Relaxed structures from a DFT study of the aqueous cleavage of the Si-H bond of Si(SiH3)(OH)2-H (a cluster model of silicon) by HF2⁻; 3 further explicit waters

They can include metastable forms and fragments. Learned potentials proposed many of the starting structures.

The reactants' complex (2 F, 13 H, 5 O and 2 Si atoms, charge -1, singlet), relaxed in B3LYP-D4 in a continuum of water:
22
pbc="F F F"
O 0.513 1.905 -1.434
Si -0.919 1.093 -1.444
O -0.696 -0.525 -1.719
Si -2.06 1.394 0.596
H -1.651 1.647 -2.608
F 0.658 -1.991 2.004
F 2.432 -0.986 0.951
O 2.036 1.624 0.749
O -1.313 -2.25 0.208
O 2.032 -1.387 -1.728
H 1.093 1.813 -0.626
H -0.953 -1.17 -1
H -2.378 2.834 0.805
H -1.22 0.937 1.735
H -3.337 0.631 0.626
H 1.5 -1.519 1.517
H 2.193 0.654 0.87
H 1.542 1.9 1.536
H -0.634 -2.159 0.917
H -2.165 -2.101 0.645
H 2.221 -1.259 -0.774
H 1.106 -1.085 -1.824

The products' complex (2 F, 13 H, 5 O and 2 Si atoms, charge -1, singlet), relaxed in B3LYP-D4 in a continuum of water:
22
pbc="F F F"
O 0.812 -0.233 1.45
Si -0.796 -0.408 1.461
O -1.566 0.54 0.37
Si -1.344 -2.675 1.302
H 1.68 -2.143 -1.608
F 1.854 1.871 0.623
F -1.384 0.148 2.877
O -0.434 3.233 0.684
O 1.71 1.467 -1.925
O -0.757 0.377 -2.139
H 1.255 0.635 1.128
H -1.291 0.458 -0.593
H -0.555 -3.48 2.271
H -2.791 -2.88 1.578
H -1.05 -3.16 -0.072
H 1.818 1.62 -0.942
H 0.464 2.817 0.671
H -1.025 2.465 0.575
H 1.476 -1.688 -1.033
H 2.414 0.846 -2.165
H -0.658 -0.549 -2.406
H 0.17 0.739 -2.106

An intermediate (2 F, 13 H, 5 O and 2 Si atoms, charge -1, singlet), relaxed in B3LYP-D4 in a continuum of water:
22
pbc="F F F"
O -0.528 -1.522 0.658
Si 0.279 -0.315 1.539
O -1.322 0.453 1.998
Si 0.931 1.721 0.547
H 0.562 -0.614 2.965
F -2.933 1.345 0.501
F 1.859 -1.048 1.1
O 0.203 0.077 -2.846
O 2.264 -1.397 -1.571
O -2.12 -0.54 -1.377
H 0.068 -2.18 0.27
H -1.803 -0.016 2.697
H 2.077 1.6 -0.394
H -0.176 2.404 -0.177
H 1.366 2.66 1.626
H -2.205 0.947 1.176
H 0.899 -0.431 -2.375
H -0.624 -0.099 -2.345
H 3.115 -1.008 -1.825
H 2.206 -1.263 -0.6
H -1.601 -0.989 -0.67
H -2.516 0.216 -0.899
